Relaxed structures from a DFT study of these cases:
- a Zn vacancy with added 2 H near the interface of amorphous Al2O3 on amorphous InGaZn4O7
- a Zn vacancy near the interface of amorphous Al2O3 on amorphous InGaZn4O7

They can include metastable forms and reference structures, such as a clean host or a free molecule. Learned potentials proposed many of the starting structures, and made any amorphous part.

A periodic cell (Al52Ga11H2In11O155Zn43, charge +3, net moment 1 μB), relaxed in r2SCAN:
274
Lattice="11 0 0 0 11 0 0 0 25.5228" pbc="T T T"
O 2.186 0.315 0.048
Zn 3.586 4.389 0.046
Al 3.623 1.353 0.064
Zn 0.555 1.327 0.162
O 5.535 3.901 0.169
O 8.565 7.755 0.196
Zn 2.303 6.921 0.305
Al 10.678 4.591 0.358
Zn 10.535 7.91 0.416
Zn 5.099 8.643 0.391
Ga 6.654 0.502 0.503
In 7.548 5.821 0.637
O 6.998 9.727 0.608
O 3.215 8.816 0.785
Zn 8.639 2.305 1.402
O 3.015 5.599 1.449
O 6.038 7.203 1.467
O 3.99 1.861 1.726
O 10.441 1.55 1.83
O 6.909 1.351 2.122
O 7.78 3.998 2.05
O 0.88 7.604 2.099
In 7.766 8.462 2.134
In 5.738 3.18 2.249
O 10.853 4.478 2.161
Zn 4.489 6.492 2.388
Zn 1.369 5.713 2.561
O 8.738 6.64 2.65
Zn 2.391 8.85 2.609
Zn 10.736 10.884 2.748
O 9.567 9.366 2.991
O 1.704 10.654 3.049
Ga 3.091 0.932 3.055
Zn 0.353 2.764 3.15
O 4.894 4.838 3.338
Zn 10.481 7.633 3.49
In 8.965 4.8 3.627
O 3.84 7.885 3.642
O 6.999 9.609 3.719
Zn 6.35 0.586 3.837
O 2.175 2.39 3.832
O 4.427 10.951 3.861
O 5.575 2.438 4.363
O 1.966 5.456 4.446
Zn 5.311 8.904 4.458
In 3.423 3.841 4.638
Ga 8.729 9.98 4.64
O 10.211 3.325 4.717
O 10.348 0.147 4.81
Zn 5.781 5.708 4.837
O 0.996 8.373 4.838
O 9.978 6.3 5.09
Zn 2.667 7.273 5.093
Zn 1.154 10.332 5.052
O 7.599 4.964 5.289
O 7.761 0.42 5.425
O 6.398 7.335 5.596
Zn 4.359 0.454 5.737
In 0.398 4.791 5.73
Zn 9.486 1.532 5.913
Ga 8.183 6.828 5.926
O 8.955 8.629 5.886
In 6.487 3.176 6.118
O 4.675 4.59 6.087
O 2.486 0.165 6.21
O 5.155 9.694 6.239
In 10.839 7.948 6.549
O 1.842 3.541 6.651
O 3.359 7.668 6.869
Zn 1.566 1.612 6.986
Zn 6.74 10.664 6.952
O 5.508 1.363 7.067
O 8.264 2.442 7.14
Zn 5.451 8.078 7.287
O 0.621 6.138 7.413
Zn 2.851 9.535 7.419
O 10.739 1.438 7.57
O 0.855 9.344 7.632
O 8.693 6.772 7.788
Zn 4.696 5.038 7.96
O 6.271 3.924 8.155
Zn 2.359 6.788 8.243
Ga 2.008 3.804 8.497
O 6.868 9.428 8.464
Zn 4.267 1.125 8.558
Zn 9.773 2.816 8.575
O 5.682 6.634 8.581
Zn 0.077 10.79 8.597
Zn 7 2.211 8.713
Zn 7.339 5.485 8.676
Zn 10.278 5.668 8.829
O 2.616 2.093 8.864
O 3.917 10.232 8.922
O 3.142 5.097 9.117
In 8.53 8.362 9.288
O 0.425 3.959 9.413
O 8.812 4.426 9.352
O 9.576 10.111 9.742
O 5.705 1.365 9.922
O 2.333 7.667 9.908
O 8.573 1.976 10.042
Zn 5.726 10.127 10.023
O 10.311 7.03 10.227
O 1.224 10.986 10.206
Zn 5.447 7.189 10.399
O 7.476 7.122 10.625
In 2.858 9.566 10.672
Ga 8.56 0.32 10.824
In 2.196 1.696 10.955
Ga 0.948 7.262 11.019
Ga 8.37 3.611 11.056
Zn 3.429 5.129 11.196
H 9.611 5.747 11.202
O 4.764 8.79 11.231
Ga 5.407 2.473 11.345
O 6.578 3.924 11.307
O 7.16 10.328 11.325
Zn 0.499 4.324 11.375
Zn 10.899 10.143 11.388
O 3.703 3.199 11.515
H 7.881 7.153 11.507
O 3.473 0.276 11.806
O 9.628 4.931 11.777
O 1.639 5.786 12.043
O 4.892 6.115 11.985
O 1.089 8.803 12.013
O 9.738 0.386 12.248
O 0.715 2.595 12.155
O 8.439 2.663 12.816
Zn 6.473 5.305 12.763
O 9.321 8.896 12.893
Zn 4.685 7.845 12.985
O 5.631 1.622 13.074
Ga 10.15 2.013 13.148
Zn 7.515 9.632 13.053
Al 4.106 0.554 13.398
O 7.926 6.295 13.626
Zn 0.035 8.635 13.718
Zn 9.629 5.468 13.758
O 2.955 7.598 13.855
Zn 4.289 3.313 13.954
Al 1.992 6.111 13.979
Ga 7.094 2.395 14.075
Zn 1.555 2.689 14.134
O 6.251 8.4 14.1
O 3.19 1.721 14.238
O 2.727 4.476 14.218
O 10.485 3.852 14.302
O 6.165 4.048 14.305
O 0.213 6.744 14.264
O 4.176 10.042 14.356
O 0.099 1.35 14.515
O 7.111 10.725 14.62
O 1.224 9.719 14.81
Al 2.822 8.976 14.949
Al 7.438 7.361 14.957
Al 5.702 9.853 15.312
Al 0.292 0.024 15.581
O 7.817 1.935 15.728
O 8.833 7.792 15.936
O 9.651 10.38 15.916
Al 8.097 0.212 15.973
Al 10.711 3.773 16.032
Al 5.884 4.699 16.038
O 4.412 5.814 15.956
O 1.896 6.036 15.963
O 4.543 3.318 16.14
Al 2.897 4.415 16.128
Al 0.271 6.71 16.093
O 1.45 3.26 16.216
O 6.5 6.441 16.167
O 5.28 0.227 16.574
O 10.177 5.439 16.594
O 3.124 8.44 16.591
O 6.294 8.955 16.717
O 7.45 4.255 16.902
O 0.28 8.222 17.03
Al 9.638 8.944 16.974
O 0.82 0.549 17.093
Al 4.795 1.846 17.114
O 9.815 2.935 17.229
Al 3.468 6.56 17.396
Al 1.563 2.008 17.525
Al 7.956 2.583 17.498
Al 8.667 5.357 17.588
O 7.704 0.078 17.714
Al 6.366 7.537 17.842
O 3.24 1.575 17.919
O 3.069 4.773 17.878
Al 1.863 8.698 17.857
Al 6.054 10.316 18.009
O 6.151 2.448 18.152
O 4.968 6.619 18.446
O 7.765 6.612 18.45
O 2.345 7.209 18.608
O 9.434 9.469 18.657
O 2.212 10.078 18.844
O 1.075 2.99 18.894
O 8.766 1.95 19.078
Al 10.195 3.097 19.12
O 9.181 4.612 19.139
O 5.97 8.877 19.103
Al 8.922 0.186 19.244
O 5.078 0.215 19.333
Al 3.31 0.4 19.262
Al 2.502 4.226 19.456
Al 5.73 3.135 19.717
O 6.439 4.742 20.032
O 3.925 3.139 20.07
O 1.119 5.304 20.07
Al 5.157 5.966 20.084
O 0.689 8.44 20.114
Al 9.957 8.558 20.063
Al 8.138 5.649 20.165
O 10.65 0.277 20.258
Al 1.99 6.981 20.335
O 9.214 7.073 20.433
Al 1.161 10.174 20.425
O 3.539 5.6 20.623
Al 5.013 8.673 20.587
O 7.739 10.841 20.558
O 2.415 0.473 20.793
Al 6.094 0.39 20.904
O 10.543 3.032 20.947
O 3.277 8.36 20.968
O 5.886 2.121 21.146
O 5.838 7.183 21.188
Al 0.582 4.361 21.433
Al 10.739 1.436 21.687
O 9.512 9.218 21.661
O 5.267 10.016 21.667
Al 4.212 2.67 21.839
O 8.389 5.56 22.022
O 2.203 3.76 22.061
O 1.811 6.655 22.142
Al 9.005 7.319 22.189
Al 8.389 10.509 22.234
O 0.941 10.085 22.352
O 9.226 1.144 22.532
Al 3.277 5.361 22.517
Al 2.342 0.34 22.587
Al 2.945 8.1 22.747
O 3.95 1.175 22.77
O 4.705 4.116 22.807
O 6.816 0.357 22.978
O 1.054 1.624 22.972
O 10.799 4.813 22.975
O 7.617 7.946 23.02
Al 5.954 7.245 23.091
O 4.19 6.864 23.156
Al 8.966 4.589 23.339
O 10.417 7.506 23.277
O 7.552 3.404 23.395
Al 10.6 9.332 23.375
Al 5.052 10.589 23.397
Al 7.888 1.685 23.547
O 3.24 9.871 23.502
Al 0.798 6.369 23.658
Al 1.642 3.277 23.796
O 8.943 9.964 23.909
Al 6.036 4.233 23.986
O 2.285 5.111 24.105
O 5.749 8.891 24.107
O 6.508 5.902 24.214
O 1.915 7.885 24.228
Al 7.696 8.892 24.567
O 3.017 2.74 24.785
Al 2.118 9.577 25.032
O 5.051 0.426 25.094
O 0.393 3.171 25.129
O 9.075 4.751 25.127
O 0.288 9.568 25.093
O 8.015 1.488 25.272
O 0.349 6.153 25.44

A periodic cell (Al52Ga11H2In11O155Zn43, charge +3, net moment 1 μB), relaxed in r2SCAN:
274
Lattice="11 0 0 0 11 0 0 0 25.5228" pbc="T T T"
O 2.191 0.318 0.041
Al 3.627 1.356 0.049
Zn 3.585 4.385 0.049
Zn 0.557 1.33 0.159
O 5.538 3.909 0.166
O 8.566 7.752 0.202
Zn 2.321 6.911 0.282
Al 10.683 4.594 0.358
Zn 10.54 7.91 0.421
Zn 5.1 8.652 0.389
Ga 6.66 0.508 0.5
In 7.545 5.824 0.632
O 7.004 9.733 0.606
O 3.215 8.815 0.779
Zn 8.632 2.331 1.392
O 3.011 5.601 1.448
O 6.037 7.21 1.466
O 3.977 1.887 1.708
O 10.434 1.572 1.822
O 6.902 1.373 2.112
O 7.776 4.022 2.053
O 0.864 7.617 2.104
In 7.759 8.469 2.137
In 5.731 3.201 2.245
O 10.846 4.491 2.162
Zn 4.479 6.511 2.384
Zn 1.361 5.731 2.557
Zn 2.374 8.867 2.591
O 8.74 6.664 2.679
Zn 10.707 10.902 2.73
Ga 3.067 0.957 3.024
O 9.549 9.385 2.992
O 1.681 10.674 3.026
Zn 0.341 2.782 3.151
O 4.893 4.865 3.336
Zn 10.468 7.652 3.498
In 8.955 4.817 3.64
O 3.819 7.904 3.631
O 6.98 9.632 3.708
Zn 6.324 0.615 3.822
O 2.166 2.411 3.825
O 4.403 10.978 3.829
O 5.557 2.472 4.35
O 1.957 5.473 4.446
Zn 5.283 8.939 4.43
In 3.425 3.859 4.629
Ga 8.704 10.007 4.634
O 10.204 3.348 4.723
O 10.321 0.174 4.797
Zn 5.778 5.736 4.835
O 0.975 8.396 4.845
Zn 1.125 10.355 5.017
O 9.97 6.323 5.12
Zn 2.648 7.295 5.085
O 7.591 4.99 5.303
O 7.73 0.458 5.399
O 6.392 7.366 5.594
Zn 4.289 0.487 5.7
In 0.397 4.809 5.738
Zn 9.467 1.548 5.913
Ga 8.174 6.858 5.93
O 8.936 8.669 5.893
In 6.462 3.198 6.127
O 4.667 4.621 6.082
O 2.433 0.17 6.2
O 5.09 9.727 6.201
In 10.821 7.972 6.558
O 1.84 3.554 6.657
O 3.337 7.679 6.864
Zn 6.654 10.751 6.899
O 5.428 1.414 7.018
Zn 1.547 1.63 6.987
O 8.234 2.437 7.141
Zn 5.398 8.112 7.253
O 0.612 6.157 7.431
Zn 2.83 9.556 7.412
O 10.722 1.43 7.569
O 0.849 9.314 7.691
O 8.713 6.852 7.804
Zn 4.697 5.077 7.954
O 6.267 3.96 8.162
Zn 2.354 6.791 8.244
O 6.747 9.539 8.416
Ga 2.02 3.808 8.508
Zn 4.266 1.156 8.553
Zn 9.793 2.816 8.582
O 5.687 6.681 8.56
Zn 0.085 10.795 8.614
Zn 7.339 5.526 8.712
Zn 7.034 2.287 8.76
Zn 10.278 5.645 8.803
O 2.601 2.089 8.874
O 3.885 10.267 8.917
O 3.154 5.102 9.125
In 8.367 8.502 9.159
O 8.82 4.438 9.291
O 0.434 3.954 9.409
O 9.561 10.099 9.727
O 5.726 1.376 9.908
O 2.371 7.663 9.913
O 8.604 2.009 10.058
Zn 5.691 10.2 10.056
O 1.199 10.974 10.24
O 10.44 6.906 10.363
Zn 5.447 7.213 10.385
O 7.518 7.141 10.521
In 2.856 9.583 10.664
Ga 8.58 0.349 10.834
In 2.201 1.687 10.967
H 9.948 6.26 10.97
Ga 8.447 3.669 11.087
Ga 1.122 7.205 11.133
Zn 3.495 5.084 11.209
O 4.771 8.806 11.227
O 6.626 3.916 11.298
O 7.193 10.313 11.302
Ga 5.455 2.468 11.359
Zn 0.462 4.304 11.39
H 7.95 7.124 11.39
Zn 10.873 10.072 11.407
O 3.744 3.172 11.521
O 3.496 0.274 11.802
O 9.665 4.893 11.767
O 4.944 6.119 11.966
O 1.138 8.79 12.036
O 1.725 5.715 12.088
O 9.772 0.39 12.237
O 0.759 2.584 12.186
O 8.438 2.599 12.834
Zn 6.51 5.284 12.764
O 9.394 8.929 12.84
Zn 4.722 7.844 12.982
Zn 7.571 9.628 13.043
O 5.653 1.596 13.075
Ga 10.171 2.026 13.172
Al 4.129 0.534 13.397
O 7.95 6.271 13.626
Zn 9.649 5.402 13.671
Zn 0.059 8.607 13.744
O 2.993 7.568 13.859
Zn 4.317 3.281 13.973
Al 2.037 6.076 14.012
Ga 7.113 2.362 14.093
Zn 1.584 2.651 14.15
O 6.298 8.393 14.088
O 3.222 1.688 14.264
O 10.491 3.804 14.324
O 6.184 4.023 14.309
O 2.761 4.44 14.251
O 0.245 6.71 14.255
O 4.207 10.014 14.347
O 0.133 1.307 14.507
O 7.147 10.717 14.615
O 1.254 9.689 14.827
Al 2.855 8.95 14.95
Al 7.47 7.335 14.95
Al 5.739 9.837 15.302
Al 0.317 10.999 15.589
O 7.828 1.916 15.754
O 8.865 7.773 15.928
O 9.673 10.36 15.922
Al 8.122 0.196 15.983
Al 10.726 3.756 16.049
Al 5.906 4.684 16.039
O 4.433 5.799 15.957
O 1.916 6.017 15.973
Al 2.917 4.383 16.147
Al 0.281 6.689 16.085
O 1.465 3.237 16.231
O 4.566 3.303 16.156
O 6.52 6.427 16.163
O 5.304 0.21 16.569
O 10.198 5.419 16.609
O 3.151 8.419 16.594
O 6.319 8.94 16.712
O 7.465 4.241 16.913
O 0.299 8.201 17.029
Al 9.659 8.923 16.978
O 0.832 0.529 17.104
Al 4.814 1.825 17.121
O 9.832 2.916 17.244
Al 3.482 6.544 17.396
Al 1.575 1.988 17.538
Al 7.969 2.571 17.51
Al 8.684 5.343 17.593
O 7.722 0.054 17.722
Al 6.381 7.519 17.836
O 3.255 1.557 17.923
O 3.087 4.757 17.889
Al 1.882 8.682 17.85
Al 6.071 10.296 18.005
O 6.166 2.429 18.163
O 4.984 6.602 18.444
O 7.782 6.601 18.452
O 2.361 7.197 18.609
O 9.454 9.453 18.66
O 2.226 10.059 18.845
O 1.09 2.973 18.907
O 8.776 1.934 19.089
Al 10.205 3.082 19.127
O 9.191 4.599 19.147
O 5.98 8.86 19.099
Al 8.935 0.17 19.246
O 5.092 0.198 19.329
Al 3.324 0.38 19.262
Al 2.512 4.213 19.465
Al 5.742 3.126 19.721
O 6.449 4.732 20.037
O 3.938 3.129 20.078
O 1.127 5.296 20.068
Al 5.167 5.957 20.085
O 0.702 8.427 20.122
Al 9.971 8.545 20.068
Al 8.148 5.64 20.167
O 10.663 0.266 20.26
Al 1.999 6.973 20.334
O 9.226 7.061 20.439
Al 1.174 10.161 20.425
O 3.548 5.593 20.626
Al 5.023 8.665 20.584
O 7.749 10.826 20.56
O 2.429 0.459 20.793
Al 6.105 0.378 20.897
O 10.549 3.025 20.953
O 3.287 8.353 20.968
O 5.899 2.108 21.149
O 5.845 7.175 21.189
Al 0.585 4.358 21.432
Al 10.747 1.427 21.687
O 9.523 9.21 21.664
O 5.277 10.008 21.666
Al 4.229 2.661 21.841
O 8.392 5.556 22.026
O 2.204 3.761 22.061
O 1.817 6.649 22.141
Al 9.009 7.314 22.192
Al 8.397 10.499 22.237
O 0.95 10.078 22.355
O 9.232 1.136 22.531
Al 3.283 5.357 22.515
Al 2.35 0.335 22.586
Al 2.951 8.097 22.744
O 3.959 1.169 22.772
O 4.712 4.112 22.806
O 6.825 0.348 22.982
O 1.062 1.619 22.971
O 10.804 4.81 22.976
O 7.623 7.946 23.02
Al 5.959 7.245 23.089
O 4.195 6.862 23.159
Al 8.972 4.584 23.341
O 10.42 7.501 23.282
O 7.557 3.4 23.395
Al 10.607 9.326 23.376
Al 5.061 10.585 23.395
Al 7.895 1.681 23.543
O 3.249 9.867 23.501
Al 0.801 6.366 23.655
Al 1.645 3.278 23.791
O 8.951 9.959 23.912
Al 6.041 4.232 23.983
O 2.291 5.114 24.106
O 5.756 8.889 24.108
O 6.514 5.901 24.211
O 1.917 7.887 24.221
Al 7.701 8.891 24.569
O 3.025 2.743 24.769
Al 2.121 9.577 25.026
O 5.056 0.424 25.094
O 0.402 3.176 25.13
O 9.078 4.749 25.129
O 0.292 9.567 25.096
O 8.023 1.49 25.269
O 0.356 6.155 25.441

A periodic cell (Al52Ga11H2In11O155Zn43, charge +4), relaxed in r2SCAN:
274
Lattice="11 0 0 0 11 0 0 0 25.5228" pbc="T T T"
O 2.192 0.298 0.078
Al 3.63 1.334 0.075
Zn 3.601 4.336 0.082
Zn 0.575 1.338 0.185
O 5.54 3.877 0.175
Zn 2.413 6.826 0.17
O 8.588 7.764 0.206
Al 10.691 4.593 0.356
Zn 10.566 7.899 0.447
Zn 5.114 8.645 0.389
Ga 6.664 0.503 0.5
O 7.008 9.727 0.604
In 7.569 5.834 0.653
O 3.221 8.772 0.771
Zn 8.644 2.305 1.404
O 3.025 5.596 1.452
O 6.038 7.209 1.475
O 3.992 1.853 1.737
O 10.448 1.553 1.838
O 6.913 1.343 2.124
O 7.784 3.995 2.056
O 0.832 7.623 2.134
In 7.769 8.472 2.136
O 10.858 4.485 2.158
In 5.749 3.176 2.257
Zn 4.492 6.496 2.398
Zn 1.358 5.75 2.537
O 8.712 6.638 2.649
Zn 2.376 8.832 2.579
Zn 10.733 10.888 2.759
O 9.556 9.376 3.013
Ga 3.083 0.933 3.065
O 1.706 10.642 3.057
Zn 0.343 2.781 3.157
O 4.881 4.831 3.346
Zn 10.462 7.641 3.533
In 8.954 4.809 3.635
O 3.826 7.891 3.649
O 6.983 9.618 3.718
Zn 6.355 0.59 3.848
O 2.165 2.39 3.836
O 4.425 10.969 3.897
O 5.612 2.434 4.358
O 1.945 5.482 4.444
Zn 5.303 8.904 4.457
In 3.38 3.865 4.64
Ga 8.716 9.993 4.649
O 10.199 3.344 4.723
O 10.339 0.163 4.817
Zn 5.753 5.723 4.845
O 0.977 8.385 4.884
O 9.95 6.318 5.098
Zn 2.648 7.299 5.106
Zn 1.147 10.339 5.052
O 7.572 4.994 5.29
O 7.745 0.423 5.436
O 6.36 7.349 5.619
In 0.383 4.814 5.736
Zn 4.338 0.455 5.769
Zn 9.465 1.537 5.925
Ga 8.158 6.845 5.935
O 8.925 8.646 5.899
In 6.481 3.197 6.113
O 4.656 4.583 6.082
O 2.469 0.162 6.227
O 5.162 9.704 6.244
O 1.824 3.536 6.647
In 10.804 7.978 6.587
O 3.35 7.705 6.891
Zn 1.515 1.604 6.976
Zn 6.74 10.679 6.971
O 5.478 1.369 7.091
O 8.237 2.458 7.131
Zn 5.42 8.115 7.317
O 0.608 6.165 7.408
Zn 2.775 9.543 7.473
O 10.703 1.436 7.589
O 0.807 9.38 7.677
O 8.662 6.797 7.795
Zn 4.659 5.028 7.959
O 6.246 3.946 8.154
Zn 2.349 6.771 8.248
Ga 1.984 3.775 8.502
O 6.793 9.419 8.486
Zn 4.221 1.132 8.585
Zn 9.727 2.841 8.561
O 5.643 6.643 8.568
Zn 6.942 2.22 8.7
Zn 7.308 5.506 8.683
Zn 0.032 10.813 8.671
Zn 10.259 5.685 8.82
O 2.534 2.042 8.883
O 3.857 10.241 8.96
O 3.113 5.078 9.111
O 8.781 4.464 9.343
In 8.511 8.367 9.323
O 0.382 3.97 9.373
O 9.502 10.136 9.721
O 5.668 1.357 9.932
O 2.322 7.675 9.897
O 8.489 2.017 9.993
Zn 5.7 10.15 10.077
O 10.303 7.054 10.208
O 1.103 10.947 10.345
Zn 5.409 7.181 10.394
O 7.442 7.109 10.618
In 2.822 9.555 10.725
Ga 8.513 0.366 10.779
In 2.156 1.677 10.999
Ga 8.33 3.631 11.043
Ga 0.933 7.277 11.016
Zn 3.409 5.109 11.24
H 9.598 5.753 11.192
O 4.76 8.79 11.233
O 6.537 3.939 11.296
Zn 0.501 4.351 11.321
Ga 5.378 2.48 11.358
O 7.147 10.354 11.353
O 3.67 3.183 11.464
H 7.845 7.122 11.503
Zn 10.769 10.096 11.562
O 9.627 4.925 11.745
O 3.477 0.271 11.815
O 1.628 5.8 12.02
O 4.882 6.129 11.976
O 1.128 8.818 12.019
O 9.768 0.609 12.091
O 0.749 2.675 12.175
O 9.498 9.004 12.668
O 8.414 2.714 12.81
Zn 6.456 5.306 12.772
Zn 4.741 7.853 13.012
O 5.62 1.646 13.091
Zn 7.713 9.617 13.051
Ga 10.16 2.125 13.159
Al 4.128 0.529 13.408
O 7.94 6.274 13.586
Zn 9.631 5.442 13.716
O 2.976 7.563 13.844
Zn 10.993 8.615 13.76
Al 1.966 6.093 13.979
Ga 7.092 2.434 14.086
Zn 1.588 2.684 14.135
Zn 4.304 3.275 14.063
O 6.348 8.389 14.081
O 2.714 4.45 14.175
O 0.177 6.718 14.196
O 3.198 1.67 14.272
O 10.44 3.809 14.314
O 6.16 4.081 14.325
O 4.223 9.991 14.337
O 0.155 1.294 14.416
O 7.174 10.719 14.585
O 1.251 9.676 14.833
Al 2.855 8.935 14.948
Al 7.535 7.332 14.955
Al 5.78 9.82 15.271
Al 0.337 0.026 15.544
O 7.823 1.942 15.719
O 9.024 7.818 15.813
O 1.774 6.01 15.912
O 9.692 10.419 15.923
Al 8.126 0.226 15.957
Al 10.712 3.788 16.046
O 4.313 5.716 16.006
Al 0.153 6.733 16.036
O 4.553 3.284 16.143
Al 2.895 4.481 16.098
Al 5.877 4.786 16.056
O 1.454 3.273 16.203
O 6.676 6.438 16.183
O 5.309 0.194 16.549
O 10.104 5.426 16.566
O 3.164 8.393 16.589
O 6.407 8.954 16.692
O 7.401 4.21 16.962
O 0.305 8.211 17.041
Al 9.69 8.971 16.96
O 0.842 0.586 17.065
Al 4.813 1.815 17.098
O 9.83 2.905 17.229
Al 3.515 6.551 17.411
Al 1.599 2.045 17.516
Al 7.948 2.55 17.51
Al 8.61 5.345 17.577
O 7.73 0.103 17.704
Al 6.407 7.5 17.788
Al 1.885 8.659 17.836
O 3.258 1.56 17.916
O 3.018 4.771 17.89
Al 6.087 10.296 17.984
O 6.15 2.392 18.172
O 5.02 6.567 18.433
O 7.793 6.62 18.496
O 2.398 7.205 18.624
O 9.444 9.463 18.648
O 2.189 10.077 18.796
O 1.09 2.989 18.904
O 8.778 1.947 19.093
Al 10.201 3.097 19.115
O 9.189 4.603 19.123
O 5.956 8.848 19.061
Al 8.934 0.181 19.241
Al 3.32 0.371 19.24
O 5.087 0.18 19.319
Al 2.509 4.216 19.488
Al 5.745 3.126 19.714
O 6.459 4.725 20.045
O 3.939 3.137 20.083
O 1.129 5.309 20.077
Al 5.186 5.957 20.089
O 0.703 8.431 20.109
Al 9.969 8.541 20.05
Al 8.164 5.633 20.166
O 10.662 0.274 20.254
Al 1.997 6.981 20.336
O 9.263 7.042 20.442
Al 1.163 10.164 20.412
O 7.745 10.83 20.548
O 3.561 5.597 20.631
Al 5.028 8.669 20.568
O 2.438 0.436 20.776
Al 6.1 0.375 20.88
O 10.55 3.038 20.946
O 3.287 8.364 20.958
O 5.904 2.104 21.141
O 5.846 7.185 21.194
Al 0.574 4.373 21.438
O 9.513 9.208 21.647
Al 10.745 1.439 21.679
O 5.282 10.006 21.66
Al 4.256 2.657 21.843
O 8.386 5.561 22.028
O 2.192 3.784 22.075
O 1.821 6.652 22.143
Al 9.012 7.319 22.186
Al 8.398 10.507 22.226
O 0.956 10.067 22.343
O 9.233 1.143 22.524
Al 3.288 5.359 22.517
Al 2.356 0.328 22.57
Al 2.949 8.114 22.731
O 3.962 1.167 22.762
O 4.714 4.109 22.816
O 6.83 0.347 22.985
O 1.072 1.615 22.954
O 10.797 4.825 22.98
O 7.631 7.941 23.03
Al 5.964 7.251 23.096
O 4.191 6.876 23.159
Al 8.964 4.593 23.348
O 10.42 7.507 23.274
O 7.558 3.402 23.404
Al 10.612 9.325 23.367
Al 5.07 10.585 23.393
Al 7.9 1.681 23.547
O 3.249 9.871 23.503
Al 0.782 6.369 23.646
Al 1.652 3.26 23.791
O 8.962 9.962 23.901
Al 6.044 4.231 23.998
O 2.317 5.122 24.126
O 5.76 8.891 24.105
O 6.506 5.903 24.23
O 1.913 7.891 24.211
Al 7.717 8.893 24.571
O 3.017 2.716 24.787
Al 2.131 9.569 25.036
O 5.058 0.416 25.096
O 0.402 3.171 25.121
O 9.084 4.76 25.133
O 0.303 9.547 25.086
O 8.029 1.483 25.274
O 0.379 6.152 25.441
